Relaxed structures from a DFT study of these cases:
- a 2-atom Ag cluster on 4H-SiC(0001), with one H on each top Si atom
- a single Ag adatom on 4H-SiC(0001), with one H on each top Si atom
- a 3-atom Ag cluster on 4H-SiC(0001), with one H on each top Si atom
- a 4-atom Ag cluster on 4H-SiC(0001), with one H on each top Si atom
- a 5-atom Ag cluster on 4H-SiC(0001), with one H on each top Si atom
- a 6-atom Ag cluster on 4H-SiC(0001), with one H on each top Si atom

They can include metastable forms and reference structures, such as a clean host or a free molecule. Learned potentials proposed many of the starting structures, and made any amorphous part.

A slab (Ag3C48H24Si48, net moment 0.4 μB), relaxed in PBEsol with the first 36 atoms held:
123
Lattice="10.6518 0 0 -5.3259 9.2248 0 0 0 29.3" pbc="T T F"
H 0 0 2
H 5.326 0 2
H 2.663 1.537 2
H 7.989 1.537 2
H 0 3.075 2
H 5.326 3.075 2
H -2.663 4.612 2
H 2.663 4.612 2
H 0 6.15 2
H 5.326 6.15 2
H -2.663 7.687 2
H 2.663 7.687 2
C 0 0 3.098
C 5.326 0 3.098
C 2.663 1.537 3.098
C 7.989 1.537 3.098
C 0 3.075 3.098
C 5.326 3.075 3.098
C -2.663 4.612 3.098
C 2.663 4.612 3.098
C 0 6.15 3.098
C 5.326 6.15 3.098
C -2.663 7.687 3.098
C 2.663 7.687 3.098
Si 3.551 0 3.729
Si 8.876 0 3.729
Si 0.888 1.537 3.729
Si 6.214 1.537 3.729
Si -1.775 3.075 3.729
Si 3.551 3.075 3.729
Si 0.888 4.612 3.729
Si 6.214 4.612 3.729
Si -1.775 6.15 3.729
Si 3.551 6.15 3.729
Si -4.438 7.687 3.729
Si 0.888 7.687 3.729
C 3.551 0.001 5.618
C 0.889 1.538 5.617
C 6.214 1.537 5.619
C -1.775 3.075 5.618
C 3.551 3.075 5.617
C 0.887 4.613 5.619
C 6.215 4.612 5.618
C -1.775 6.149 5.618
C 3.551 6.15 5.618
C -4.438 7.688 5.618
C 0.888 7.687 5.618
C 3.55 9.224 5.617
Si -0.002 0.003 6.243
Si 2.664 1.54 6.243
Si 7.991 1.535 6.246
Si 0 3.073 6.246
Si 5.325 3.076 6.244
Si -2.662 4.612 6.244
Si 2.663 4.612 6.245
Si 5.327 6.148 6.244
Si -0.001 6.152 6.246
Si -2.661 7.686 6.243
Si 2.662 7.688 6.245
Si 0 9.223 6.247
C -0.001 -0.001 8.13
C 5.325 0 8.135
C 2.665 1.539 8.131
C 7.989 1.534 8.133
C 0 3.073 8.134
C 5.326 3.073 8.131
C -2.661 4.608 8.133
C 2.661 4.613 8.132
C 5.327 6.149 8.132
C -0.001 6.15 8.135
C -2.663 7.687 8.131
C 2.661 7.686 8.133
Si 1.776 0.001 8.748
Si 4.435 4.61 8.75
Si -3.55 6.149 8.745
Si 7.099 0 8.761
Si 4.44 1.536 8.763
Si 9.763 1.538 8.756
Si 1.774 3.077 8.76
Si 7.1 3.067 8.756
Si -0.881 4.609 8.759
Si 1.774 6.147 8.765
Si -0.887 7.688 8.758
Si 4.437 7.686 8.752
C 1.777 0.002 10.644
C 4.438 1.536 10.667
C 9.764 1.533 10.666
C 1.775 3.072 10.658
C 7.097 3.066 10.658
C -0.883 4.609 10.665
C 4.435 4.604 10.651
C -3.548 6.145 10.652
C 1.775 6.149 10.664
C -0.888 7.685 10.667
C 4.435 7.684 10.653
C 1.775 9.221 10.661
Si 7.989 4.601 11.23
Si 5.322 6.141 11.231
Si -2.668 7.692 11.24
Si -5.319 9.215 11.235
Si 5.328 0 11.28
Si 2.662 1.538 11.273
Si 7.987 1.53 11.277
Si 0.005 3.07 11.279
Si 5.324 3.074 11.273
Si 2.661 4.609 11.274
Si 0.003 6.148 11.281
Si 2.66 7.685 11.278
H 2.641 1.517 12.778
H 7.983 1.54 12.782
H 0.005 3.071 12.783
H 5.34 3.102 12.786
H 2.672 4.606 12.778
H 7.981 4.564 12.804
H -0.002 6.146 12.785
H 5.356 6.142 12.771
H -2.739 7.714 12.785
H 2.687 7.689 12.785
H -5.273 9.182 12.811
H 0.007 9.224 12.783
Ag -4.465 7.892 13.968
Ag 6.914 5.241 14.19
Ag 6.148 6.639 16.262

A slab (Ag3C48H24Si48, net moment 0.8 μB), relaxed in rev-vdW-DF2 with the first 36 atoms held:
123
Lattice="10.6518 0 0 -5.3259 9.2248 0 0 0 29.3" pbc="T T F"
H 0 0 2
H 5.326 0 2
H 2.663 1.537 2
H 7.989 1.537 2
H 0 3.075 2
H 5.326 3.075 2
H -2.663 4.612 2
H 2.663 4.612 2
H 0 6.15 2
H 5.326 6.15 2
H -2.663 7.687 2
H 2.663 7.687 2
C 0 0 3.098
C 5.326 0 3.098
C 2.663 1.537 3.098
C 7.989 1.537 3.098
C 0 3.075 3.098
C 5.326 3.075 3.098
C -2.663 4.612 3.098
C 2.663 4.612 3.098
C 0 6.15 3.098
C 5.326 6.15 3.098
C -2.663 7.687 3.098
C 2.663 7.687 3.098
Si 3.551 0 3.729
Si 8.876 0 3.729
Si 0.888 1.537 3.729
Si 6.214 1.537 3.729
Si -1.775 3.075 3.729
Si 3.551 3.075 3.729
Si 0.888 4.612 3.729
Si 6.214 4.612 3.729
Si -1.775 6.15 3.729
Si 3.551 6.15 3.729
Si -4.438 7.687 3.729
Si 0.888 7.687 3.729
C 3.551 0 5.625
C 8.876 -0.001 5.624
C 0.889 1.537 5.624
C 6.214 1.538 5.625
C -1.775 3.075 5.625
C 3.551 3.075 5.624
C 0.887 4.613 5.625
C 6.214 4.612 5.624
C -1.775 6.149 5.624
C 3.551 6.15 5.625
C -4.438 7.688 5.625
C 0.888 7.687 5.624
Si -0.001 0.002 6.257
Si 2.663 1.539 6.258
Si 7.99 1.536 6.259
Si 0.001 3.073 6.259
Si 5.325 3.076 6.258
Si -2.663 4.612 6.258
Si 2.664 4.612 6.259
Si 5.327 6.148 6.258
Si 0 6.151 6.258
Si -2.662 7.686 6.258
Si 2.662 7.688 6.258
Si 0.001 9.224 6.259
C 0 -0.001 8.149
C 2.664 1.538 8.15
C 5.326 6.149 8.149
C -2.663 7.686 8.149
C 5.326 0 8.151
C 7.989 1.536 8.151
C 0.001 3.074 8.15
C 5.326 3.074 8.15
C -2.662 4.61 8.152
C 2.662 4.612 8.151
C 0 6.149 8.15
C 2.662 7.686 8.15
Si 7.1 0 8.788
Si -0.889 1.538 8.782
Si 4.44 1.536 8.79
Si 1.775 3.076 8.787
Si 7.101 3.07 8.787
Si -0.883 4.61 8.787
Si 4.437 4.611 8.783
Si -3.551 6.15 8.779
Si 1.775 6.147 8.79
Si -0.887 7.688 8.783
Si 4.438 7.685 8.783
Si -3.549 9.224 8.782
C 1.778 0 10.684
C -0.888 1.537 10.691
C 4.438 1.535 10.692
C 1.776 3.073 10.69
C 7.099 3.069 10.692
C -0.882 4.61 10.692
C 4.437 4.608 10.687
C -3.55 6.147 10.686
C 1.776 6.149 10.693
C -0.885 7.685 10.687
C 4.437 7.684 10.685
C 1.775 9.223 10.691
Si 2.664 1.537 11.315
Si 7.989 1.533 11.316
Si 0.004 3.072 11.316
Si 5.323 3.072 11.316
Si -2.661 4.607 11.282
Si 2.663 4.611 11.315
Si 5.323 6.145 11.294
Si 0.002 6.15 11.316
Si -2.66 7.687 11.296
Si 2.662 7.686 11.315
Si -5.324 9.22 11.281
Si 0 9.223 11.315
H 2.655 1.528 12.816
H 7.992 1.536 12.817
H 0 3.07 12.817
H 5.326 3.077 12.817
H 2.666 4.609 12.815
H 7.982 4.612 12.833
H -0.003 6.151 12.817
H 5.338 6.16 12.81
H -2.684 7.689 12.809
H 2.674 7.689 12.817
H -5.304 9.19 12.835
H -0.002 9.22 12.815
Ag 5.987 8.074 14.365
Ag 7.331 5.5 14.496
Ag 6.581 6.863 16.623

A slab (Ag4C48H24Si48), relaxed in r2SCAN+rVV10 with the first 36 atoms held:
124
Lattice="10.6518 0 0 -5.3259 9.2248 0 0 0 29.3" pbc="T T F"
H 0 0 2
H 5.326 0 2
H 2.663 1.537 2
H 7.989 1.537 2
H 0 3.075 2
H 5.326 3.075 2
H -2.663 4.612 2
H 2.663 4.612 2
H 0 6.15 2
H 5.326 6.15 2
H -2.663 7.687 2
H 2.663 7.687 2
C 0 0 3.098
C 5.326 0 3.098
C 2.663 1.537 3.098
C 7.989 1.537 3.098
C 0 3.075 3.098
C 5.326 3.075 3.098
C -2.663 4.612 3.098
C 2.663 4.612 3.098
C 0 6.15 3.098
C 5.326 6.15 3.098
C -2.663 7.687 3.098
C 2.663 7.687 3.098
Si 3.551 0 3.729
Si 8.876 0 3.729
Si 0.888 1.537 3.729
Si 6.214 1.537 3.729
Si -1.775 3.075 3.729
Si 3.551 3.075 3.729
Si 0.888 4.612 3.729
Si 6.214 4.612 3.729
Si -1.775 6.15 3.729
Si 3.551 6.15 3.729
Si -4.438 7.687 3.729
Si 0.888 7.687 3.729
C 3.551 -0.001 5.617
C 8.876 0 5.617
C 0.888 1.537 5.617
C 6.214 1.537 5.618
C -1.775 3.074 5.617
C 3.551 3.074 5.617
C 0.888 4.612 5.618
C 6.214 4.611 5.617
C -1.775 6.148 5.617
C 3.55 6.149 5.617
C 0.888 7.687 5.617
C 6.213 7.686 5.617
Si 2.662 1.536 6.245
Si 7.988 1.536 6.246
Si 0 3.073 6.246
Si 5.325 3.073 6.246
Si 2.663 4.611 6.246
Si 7.988 4.61 6.245
Si -0.001 6.148 6.245
Si 5.325 6.147 6.245
Si -2.664 7.685 6.245
Si 2.662 7.686 6.245
Si -0.001 9.223 6.246
Si 5.325 9.224 6.244
C 2.662 1.536 8.129
C 7.988 1.535 8.131
C -0.001 3.072 8.132
C 5.325 3.073 8.131
C 2.662 4.61 8.131
C 7.988 4.608 8.13
C -0.001 6.147 8.131
C 5.325 6.146 8.128
C -2.665 7.684 8.129
C 2.662 7.686 8.13
C -0.002 9.222 8.131
C 5.324 9.223 8.128
Si 4.436 1.535 8.765
Si 9.763 1.534 8.767
Si 1.774 3.071 8.767
Si 7.099 3.071 8.768
Si -0.89 4.607 8.762
Si 4.437 4.609 8.766
Si 1.776 6.147 8.761
Si 7.099 6.144 8.763
Si -0.892 7.684 8.761
Si 4.439 7.684 8.761
Si -3.553 9.223 8.762
Si 1.774 9.222 8.765
C 4.444 7.685 10.65
C 1.773 0.001 10.652
C 4.436 1.536 10.657
C 9.763 1.535 10.66
C 1.774 3.073 10.66
C 7.1 3.071 10.661
C -0.89 4.608 10.659
C 4.437 4.61 10.66
C 1.776 6.148 10.657
C 7.099 6.144 10.653
C -0.891 7.684 10.659
C 1.775 9.221 10.659
Si 0.001 6.147 11.236
Si 5.325 0.001 11.27
Si 2.662 1.535 11.278
Si 7.989 1.535 11.282
Si 0 3.07 11.279
Si 5.325 3.073 11.279
Si 2.664 4.609 11.279
Si 7.985 4.61 11.279
Si 5.326 6.149 11.275
Si -2.674 7.686 11.27
Si 2.672 7.687 11.27
Si -5.325 9.222 11.275
H 2.662 1.528 12.77
H 7.988 1.525 12.776
H -0.004 3.078 12.77
H 5.323 3.068 12.77
H -2.659 4.615 12.771
H 2.657 4.619 12.771
H 0.007 6.088 12.773
H 5.328 6.156 12.768
H -2.675 7.685 12.767
H 2.676 7.683 12.769
H -0.012 9.212 12.77
H 5.327 9.215 12.767
Ag -0.053 7.296 14.215
Ag 2.164 8.513 15.211
Ag -2.44 7.502 15.473
Ag -0.191 8.564 16.472

A slab (Ag4C48H24Si48), relaxed in r2SCAN+rVV10 with the first 36 atoms held:
124
Lattice="10.6518 0 0 -5.3259 9.2248 0 0 0 29.3" pbc="T T F"
H 0 0 2
H 5.326 0 2
H 2.663 1.537 2
H 7.989 1.537 2
H 0 3.075 2
H 5.326 3.075 2
H -2.663 4.612 2
H 2.663 4.612 2
H 0 6.15 2
H 5.326 6.15 2
H -2.663 7.687 2
H 2.663 7.687 2
C 0 0 3.098
C 5.326 0 3.098
C 2.663 1.537 3.098
C 7.989 1.537 3.098
C 0 3.075 3.098
C 5.326 3.075 3.098
C -2.663 4.612 3.098
C 2.663 4.612 3.098
C 0 6.15 3.098
C 5.326 6.15 3.098
C -2.663 7.687 3.098
C 2.663 7.687 3.098
Si 3.551 0 3.729
Si 8.876 0 3.729
Si 0.888 1.537 3.729
Si 6.214 1.537 3.729
Si -1.775 3.075 3.729
Si 3.551 3.075 3.729
Si 0.888 4.612 3.729
Si 6.214 4.612 3.729
Si -1.775 6.15 3.729
Si 3.551 6.15 3.729
Si -4.438 7.687 3.729
Si 0.888 7.687 3.729
C 3.551 -0.001 5.617
C 0.888 1.537 5.617
C 6.213 1.537 5.617
C -1.775 3.074 5.617
C 3.551 3.074 5.618
C 0.887 4.612 5.617
C 6.213 4.611 5.617
C -1.775 6.149 5.618
C 3.551 6.149 5.617
C -4.438 7.686 5.617
C 0.887 7.686 5.617
C 3.551 9.224 5.617
Si 2.662 1.535 6.246
Si 7.989 1.535 6.245
Si 0 3.073 6.245
Si 5.325 3.073 6.245
Si 2.662 4.611 6.246
Si 7.988 4.611 6.246
Si 0 6.149 6.246
Si 5.326 6.148 6.245
Si -2.663 7.686 6.246
Si 2.662 7.685 6.245
Si -5.326 9.223 6.244
Si -0.001 9.223 6.245
C 2.662 1.535 8.131
C 7.988 1.534 8.13
C 0 3.073 8.129
C 5.325 3.072 8.131
C 2.661 4.61 8.131
C 7.988 4.61 8.131
C -0.001 6.148 8.131
C 5.325 6.148 8.13
C -2.664 7.685 8.131
C 2.661 7.684 8.128
C -0.002 9.222 8.13
C 5.326 9.222 8.128
Si 4.436 1.532 8.762
Si 9.765 1.534 8.762
Si 1.773 3.071 8.767
Si 7.101 3.07 8.761
Si -0.888 4.609 8.764
Si 4.436 4.611 8.761
Si 1.773 6.147 8.766
Si 7.1 6.148 8.765
Si -0.889 7.684 8.768
Si 4.436 7.686 8.761
Si -3.552 9.22 8.766
Si 1.773 9.22 8.763
C -0.885 1.536 10.652
C 4.436 1.533 10.658
C 1.775 3.072 10.66
C 7.1 3.07 10.659
C -0.887 4.609 10.656
C 4.436 4.612 10.657
C 1.774 6.147 10.66
C 7.099 6.147 10.659
C -0.889 7.684 10.66
C 4.434 7.69 10.65
C -3.552 9.222 10.66
C 1.772 9.22 10.654
Si 5.323 3.075 11.236
Si 2.659 1.535 11.278
Si 7.994 1.527 11.272
Si -0.001 3.072 11.278
Si -2.66 4.612 11.27
Si 2.66 4.611 11.278
Si -0.001 6.148 11.279
Si 5.322 6.157 11.271
Si -2.664 7.685 11.282
Si 2.663 7.687 11.276
Si 0.001 9.22 11.279
Si 5.324 9.224 11.275
H 5.327 0.005 12.771
H 2.669 1.536 12.77
H 7.992 1.526 12.768
H 5.265 3.049 12.772
H -0.007 3.071 12.769
H 2.673 4.611 12.77
H 7.986 4.595 12.769
H -0.004 6.144 12.77
H 5.317 6.157 12.769
H -2.671 7.68 12.775
H 2.668 7.692 12.768
H 5.319 9.22 12.767
Ag 6.33 3.596 14.216
Ag 6.418 6.125 15.206
Ag 7.583 1.557 15.479
Ag 7.525 4.046 16.471

A slab (Ag4C48H24Si48), relaxed in r2SCAN+rVV10 with the first 36 atoms held:
124
Lattice="10.6518 0 0 -5.3259 9.2248 0 0 0 29.3" pbc="T T F"
H 0 0 2
H 5.326 0 2
H 2.663 1.537 2
H 7.989 1.537 2
H 0 3.075 2
H 5.326 3.075 2
H -2.663 4.612 2
H 2.663 4.612 2
H 0 6.15 2
H 5.326 6.15 2
H -2.663 7.687 2
H 2.663 7.687 2
C 0 0 3.098
C 5.326 0 3.098
C 2.663 1.537 3.098
C 7.989 1.537 3.098
C 0 3.075 3.098
C 5.326 3.075 3.098
C -2.663 4.612 3.098
C 2.663 4.612 3.098
C 0 6.15 3.098
C 5.326 6.15 3.098
C -2.663 7.687 3.098
C 2.663 7.687 3.098
Si 3.551 0 3.729
Si 8.876 0 3.729
Si 0.888 1.537 3.729
Si 6.214 1.537 3.729
Si -1.775 3.075 3.729
Si 3.551 3.075 3.729
Si 0.888 4.612 3.729
Si 6.214 4.612 3.729
Si -1.775 6.15 3.729
Si 3.551 6.15 3.729
Si -4.438 7.687 3.729
Si 0.888 7.687 3.729
C 3.551 0 5.617
C 8.877 0 5.617
C 0.888 1.537 5.617
C 6.214 1.537 5.617
C -1.775 3.075 5.616
C 3.551 3.075 5.617
C 0.887 4.612 5.616
C 6.214 4.612 5.617
C 3.551 6.15 5.617
C -1.775 6.15 5.616
C -4.438 7.687 5.617
C 0.888 7.688 5.617
Si 0 0 6.247
Si 5.326 0 6.246
Si 2.664 1.537 6.246
Si 7.99 1.537 6.245
Si 0 3.074 6.245
Si 5.326 3.075 6.245
Si -2.662 4.612 6.244
Si 2.663 4.612 6.245
Si 0 6.15 6.245
Si 5.326 6.15 6.245
Si -2.662 7.688 6.246
Si 2.664 7.688 6.245
C 0.001 -0.001 8.131
C 5.327 0 8.13
C 2.664 1.536 8.129
C 7.99 1.537 8.128
C -0.001 3.074 8.127
C 5.326 3.075 8.13
C -2.662 4.613 8.127
C 2.661 4.612 8.128
C 5.326 6.149 8.13
C -0.001 6.15 8.127
C -2.662 7.688 8.129
C 2.665 7.688 8.129
Si 1.776 0 8.767
Si 7.102 0 8.766
Si -0.887 1.537 8.766
Si 4.439 1.537 8.766
Si 1.774 3.072 8.761
Si 7.104 3.075 8.76
Si -0.886 4.612 8.762
Si 4.436 4.612 8.76
Si -3.548 6.15 8.76
Si 1.774 6.152 8.76
Si -0.887 7.687 8.766
Si 4.439 7.688 8.764
C 1.773 3.07 10.649
C 7.105 3.075 10.648
C 1.773 6.154 10.649
C 1.777 0 10.659
C 7.102 0 10.657
C -0.887 1.536 10.658
C 4.439 1.538 10.662
C -0.884 4.612 10.654
C 4.434 4.611 10.659
C -3.548 6.149 10.653
C -0.888 7.688 10.657
C 4.439 7.686 10.663
Si 5.331 6.145 11.247
Si 0.003 0.002 11.28
Si 2.662 1.539 11.28
Si 7.989 1.538 11.276
Si 0.001 3.074 11.276
Si 5.334 3.075 11.261
Si -2.659 4.61 11.268
Si 2.648 4.612 11.26
Si 0 6.15 11.274
Si -2.661 7.688 11.279
Si 2.66 7.686 11.277
Si 0.002 9.223 11.28
H 2.658 1.549 12.771
H 7.985 1.543 12.765
H 0.009 3.079 12.767
H 5.353 3.109 12.772
H 2.632 4.603 12.769
H 7.957 4.614 12.768
H 0.011 6.149 12.763
H 5.342 6.146 12.779
H -2.665 7.679 12.768
H 2.659 7.687 12.766
H -5.324 9.224 12.77
H 0.002 9.224 12.769
Ag 5.707 4.798 14.133
Ag 3.142 4.03 14.842
Ag 7.671 4.816 15.945
Ag 5.138 4.103 16.577

A slab (Ag4C48H24Si48), relaxed in r2SCAN+rVV10 with the first 36 atoms held:
124
Lattice="10.6518 0 0 -5.3259 9.2248 0 0 0 29.3" pbc="T T F"
H 0 0 2
H 5.326 0 2
H 2.663 1.537 2
H 7.989 1.537 2
H 0 3.075 2
H 5.326 3.075 2
H -2.663 4.612 2
H 2.663 4.612 2
H 0 6.15 2
H 5.326 6.15 2
H -2.663 7.687 2
H 2.663 7.687 2
C 0 0 3.098
C 5.326 0 3.098
C 2.663 1.537 3.098
C 7.989 1.537 3.098
C 0 3.075 3.098
C 5.326 3.075 3.098
C -2.663 4.612 3.098
C 2.663 4.612 3.098
C 0 6.15 3.098
C 5.326 6.15 3.098
C -2.663 7.687 3.098
C 2.663 7.687 3.098
Si 3.551 0 3.729
Si 8.876 0 3.729
Si 0.888 1.537 3.729
Si 6.214 1.537 3.729
Si -1.775 3.075 3.729
Si 3.551 3.075 3.729
Si 0.888 4.612 3.729
Si 6.214 4.612 3.729
Si -1.775 6.15 3.729
Si 3.551 6.15 3.729
Si -4.438 7.687 3.729
Si 0.888 7.687 3.729
C 3.551 0 5.616
C 8.877 0 5.617
C 0.888 1.537 5.617
C 6.214 1.538 5.617
C -1.775 3.075 5.616
C 3.551 3.075 5.617
C 0.888 4.612 5.616
C 6.213 4.613 5.616
C -1.775 6.15 5.616
C 3.55 6.15 5.617
C -4.438 7.687 5.617
C 0.888 7.688 5.616
Si 0.001 0 6.245
Si 5.327 0.001 6.245
Si 2.664 1.537 6.246
Si 7.989 1.538 6.246
Si 0.001 3.075 6.245
Si 5.327 3.076 6.247
Si -2.663 4.612 6.244
Si 2.664 4.613 6.246
Si 5.326 6.15 6.245
Si 0.001 6.15 6.244
Si -2.662 7.687 6.245
Si 2.663 7.688 6.246
C 0.001 0 8.129
C 5.327 0.002 8.128
C 2.664 1.538 8.129
C 7.989 1.538 8.13
C 0.001 3.076 8.128
C 5.327 3.076 8.13
C -2.663 4.612 8.125
C 2.664 4.613 8.13
C 0.002 6.151 8.125
C 5.325 6.15 8.129
C -2.661 7.687 8.128
C 2.663 7.688 8.131
Si 7.102 0.001 8.767
Si -0.887 1.54 8.761
Si 4.44 1.538 8.765
Si 1.776 3.076 8.764
Si 7.102 3.076 8.766
Si -0.888 4.616 8.759
Si 4.438 4.613 8.767
Si -3.55 6.148 8.761
Si 1.776 6.15 8.766
Si -0.884 7.688 8.761
Si 4.438 7.687 8.762
Si -3.548 9.224 8.76
C -0.89 4.618 10.646
C 7.1 6.146 10.65
C -0.883 7.688 10.649
C 7.101 0.001 10.659
C -0.887 1.539 10.656
C 4.44 1.538 10.657
C 1.775 3.075 10.656
C 7.102 3.075 10.658
C 4.438 4.613 10.659
C 1.776 6.15 10.658
C 4.438 7.686 10.659
C -3.548 9.221 10.657
Si 0.001 0.002 11.239
Si 2.664 1.539 11.267
Si 7.988 1.538 11.279
Si -0.004 3.085 11.267
Si 5.327 3.076 11.278
Si -2.661 4.613 11.273
Si 2.662 4.612 11.281
Si -0.001 6.15 11.273
Si 5.329 6.147 11.278
Si -2.656 7.676 11.268
Si 2.66 7.687 11.278
Si -0.001 9.224 11.278
H 2.65 1.526 12.769
H 7.999 1.54 12.768
H -0.01 3.09 12.765
H 5.325 3.073 12.767
H -2.654 4.619 12.763
H 2.654 4.607 12.771
H -0.008 6.146 12.764
H 5.334 6.155 12.767
H -2.652 7.674 12.764
H 2.666 7.688 12.767
H -0.007 9.221 12.767
H 5.288 9.201 12.775
Ag 1.025 0.652 14.177
Ag 0.616 3.097 15.279
Ag -2.678 8.061 15.366
Ag 2.088 1.21 16.477

A slab (Ag4C48H24Si48), relaxed in PBEsol with the first 36 atoms held:
124
Lattice="10.6518 0 0 -5.3259 9.2248 0 0 0 29.3" pbc="T T F"
H 0 0 2
H 5.326 0 2
H 2.663 1.537 2
H 7.989 1.537 2
H 0 3.075 2
H 5.326 3.075 2
H -2.663 4.612 2
H 2.663 4.612 2
H 0 6.15 2
H 5.326 6.15 2
H -2.663 7.687 2
H 2.663 7.687 2
C 0 0 3.098
C 5.326 0 3.098
C 2.663 1.537 3.098
C 7.989 1.537 3.098
C 0 3.075 3.098
C 5.326 3.075 3.098
C -2.663 4.612 3.098
C 2.663 4.612 3.098
C 0 6.15 3.098
C 5.326 6.15 3.098
C -2.663 7.687 3.098
C 2.663 7.687 3.098
Si 3.551 0 3.729
Si 8.876 0 3.729
Si 0.888 1.537 3.729
Si 6.214 1.537 3.729
Si -1.775 3.075 3.729
Si 3.551 3.075 3.729
Si 0.888 4.612 3.729
Si 6.214 4.612 3.729
Si -1.775 6.15 3.729
Si 3.551 6.15 3.729
Si -4.438 7.687 3.729
Si 0.888 7.687 3.729
C 3.552 0 5.617
C 8.877 -0.001 5.617
C 0.888 1.537 5.619
C 6.214 1.537 5.618
C -1.775 3.074 5.617
C 3.55 3.075 5.617
C 0.887 4.612 5.618
C 6.214 4.612 5.618
C 3.55 6.15 5.617
C -1.775 6.15 5.617
C -4.438 7.687 5.617
C 0.888 7.687 5.619
Si 0 -0.001 6.248
Si 5.326 0 6.249
Si 2.664 1.537 6.247
Si 7.99 1.536 6.246
Si -0.001 3.075 6.248
Si 5.325 3.075 6.246
Si -2.661 4.612 6.244
Si 2.663 4.612 6.246
Si -0.001 6.149 6.248
Si 5.325 6.149 6.246
Si -2.662 7.688 6.246
Si 2.664 7.687 6.247
C 5.327 0.001 8.134
C 2.665 1.537 8.133
C 7.99 1.535 8.129
C -0.002 3.075 8.134
C 5.325 3.075 8.132
C -2.662 4.612 8.128
C 2.661 4.612 8.132
C -0.002 6.149 8.134
C 5.325 6.149 8.131
C -2.661 7.689 8.129
C 2.665 7.687 8.133
C -5.325 9.223 8.134
Si 1.776 0 8.769
Si 7.102 -0.001 8.768
Si -0.887 1.536 8.768
Si 4.439 1.538 8.771
Si 1.774 3.073 8.766
Si 7.103 3.073 8.758
Si -0.889 4.612 8.771
Si 4.436 4.612 8.762
Si -3.549 6.151 8.757
Si 1.774 6.152 8.766
Si -0.887 7.688 8.768
Si 4.439 7.686 8.77
C 7.104 3.071 10.646
C -3.547 6.152 10.646
C 1.777 0 10.662
C 4.439 1.539 10.67
C 9.765 1.535 10.659
C 1.772 3.069 10.657
C -0.89 4.612 10.674
C 4.435 4.611 10.663
C 1.772 6.154 10.657
C -0.887 7.689 10.659
C 4.439 7.686 10.67
C 1.776 9.224 10.66
Si 0.003 0.001 11.284
Si 2.662 1.537 11.286
Si 7.99 1.535 11.277
Si -0.002 3.07 11.285
Si 5.337 3.076 11.265
Si 2.651 4.611 11.26
Si 7.975 4.611 11.262
Si 5.337 6.146 11.262
Si 0 6.154 11.285
Si -2.661 7.688 11.278
Si 2.661 7.687 11.285
Si 0.003 9.223 11.284
H 0.002 0.004 12.786
H 2.657 1.544 12.788
H 7.986 1.54 12.777
H 0.011 3.061 12.788
H 5.383 3.139 12.803
H 2.637 4.609 12.807
H 7.863 4.615 12.815
H 5.387 6.094 12.802
H 0.01 6.162 12.786
H -2.665 7.677 12.779
H 2.654 7.681 12.786
H 0.005 9.219 12.785
Ag 6.194 4.641 14.028
Ag 3.462 4.585 14.583
Ag 7.918 4.696 16.078
Ag 5.275 4.641 16.468

A slab (Ag4C48H24Si48), relaxed in rev-vdW-DF2 with the first 36 atoms held:
124
Lattice="10.6518 0 0 -5.3259 9.2248 0 0 0 29.3" pbc="T T F"
H 0 0 2
H 5.326 0 2
H 2.663 1.537 2
H 7.989 1.537 2
H 0 3.075 2
H 5.326 3.075 2
H -2.663 4.612 2
H 2.663 4.612 2
H 0 6.15 2
H 5.326 6.15 2
H -2.663 7.687 2
H 2.663 7.687 2
C 0 0 3.098
C 5.326 0 3.098
C 2.663 1.537 3.098
C 7.989 1.537 3.098
C 0 3.075 3.098
C 5.326 3.075 3.098
C -2.663 4.612 3.098
C 2.663 4.612 3.098
C 0 6.15 3.098
C 5.326 6.15 3.098
C -2.663 7.687 3.098
C 2.663 7.687 3.098
Si 3.551 0 3.729
Si 8.876 0 3.729
Si 0.888 1.537 3.729
Si 6.214 1.537 3.729
Si -1.775 3.075 3.729
Si 3.551 3.075 3.729
Si 0.888 4.612 3.729
Si 6.214 4.612 3.729
Si -1.775 6.15 3.729
Si 3.551 6.15 3.729
Si -4.438 7.687 3.729
Si 0.888 7.687 3.729
C 3.551 0 5.624
C 8.877 0 5.624
C 0.888 1.537 5.625
C 6.214 1.537 5.625
C -1.775 3.074 5.623
C 3.551 3.075 5.624
C 0.887 4.612 5.624
C 6.214 4.612 5.624
C 3.551 6.15 5.624
C -1.775 6.15 5.623
C -4.438 7.687 5.625
C 0.888 7.688 5.625
Si 0 0 6.261
Si 5.327 0 6.261
Si 2.664 1.537 6.26
Si 7.989 1.537 6.26
Si 0 3.074 6.259
Si 5.326 3.075 6.26
Si -2.662 4.612 6.258
Si 2.663 4.612 6.259
Si 0 6.15 6.259
Si 5.326 6.15 6.259
Si -2.663 7.688 6.259
Si 2.664 7.688 6.26
C 7.99 1.536 8.15
C -0.001 3.074 8.148
C -2.662 4.612 8.147
C 2.661 4.612 8.148
C -0.001 6.151 8.147
C -2.663 7.688 8.149
C 0 -0.001 8.152
C 5.327 0.001 8.152
C 2.664 1.536 8.15
C 5.326 3.075 8.15
C 5.326 6.149 8.15
C 2.664 7.688 8.15
Si 1.776 0 8.793
Si 7.102 0 8.793
Si -0.887 1.537 8.793
Si 4.439 1.538 8.794
Si 1.774 3.072 8.788
Si 7.103 3.074 8.787
Si -0.886 4.612 8.788
Si 4.435 4.612 8.786
Si -3.548 6.15 8.786
Si 1.774 6.151 8.787
Si -0.888 7.688 8.791
Si 4.439 7.687 8.791
C 1.776 -0.001 10.692
C -0.887 1.537 10.692
C 4.44 1.539 10.698
C 1.773 3.07 10.683
C 7.104 3.075 10.682
C -0.884 4.612 10.686
C 4.433 4.611 10.69
C -3.547 6.149 10.685
C 1.772 6.153 10.683
C -0.889 7.688 10.689
C 4.439 7.686 10.698
C 1.776 9.223 10.693
Si 0.003 0.002 11.321
Si 2.662 1.538 11.322
Si 7.989 1.538 11.318
Si 0.001 3.075 11.317
Si 5.333 3.078 11.305
Si -2.658 4.61 11.308
Si 2.648 4.611 11.306
Si 5.332 6.143 11.286
Si -0.001 6.151 11.314
Si -2.662 7.688 11.318
Si 2.66 7.684 11.321
Si 0.001 9.223 11.321
H 0.002 -0.001 12.821
H 2.657 1.544 12.821
H 7.985 1.541 12.816
H 0.008 3.08 12.817
H 5.356 3.13 12.825
H 2.642 4.6 12.823
H 7.963 4.616 12.815
H 5.348 6.13 12.83
H -0.002 6.156 12.811
H -2.665 7.68 12.817
H 2.661 7.673 12.821
H 0 9.222 12.82
Ag 5.695 4.823 14.247
Ag 3.076 4.195 15.029
Ag 7.714 4.786 16.054
Ag 5.138 4.163 16.731
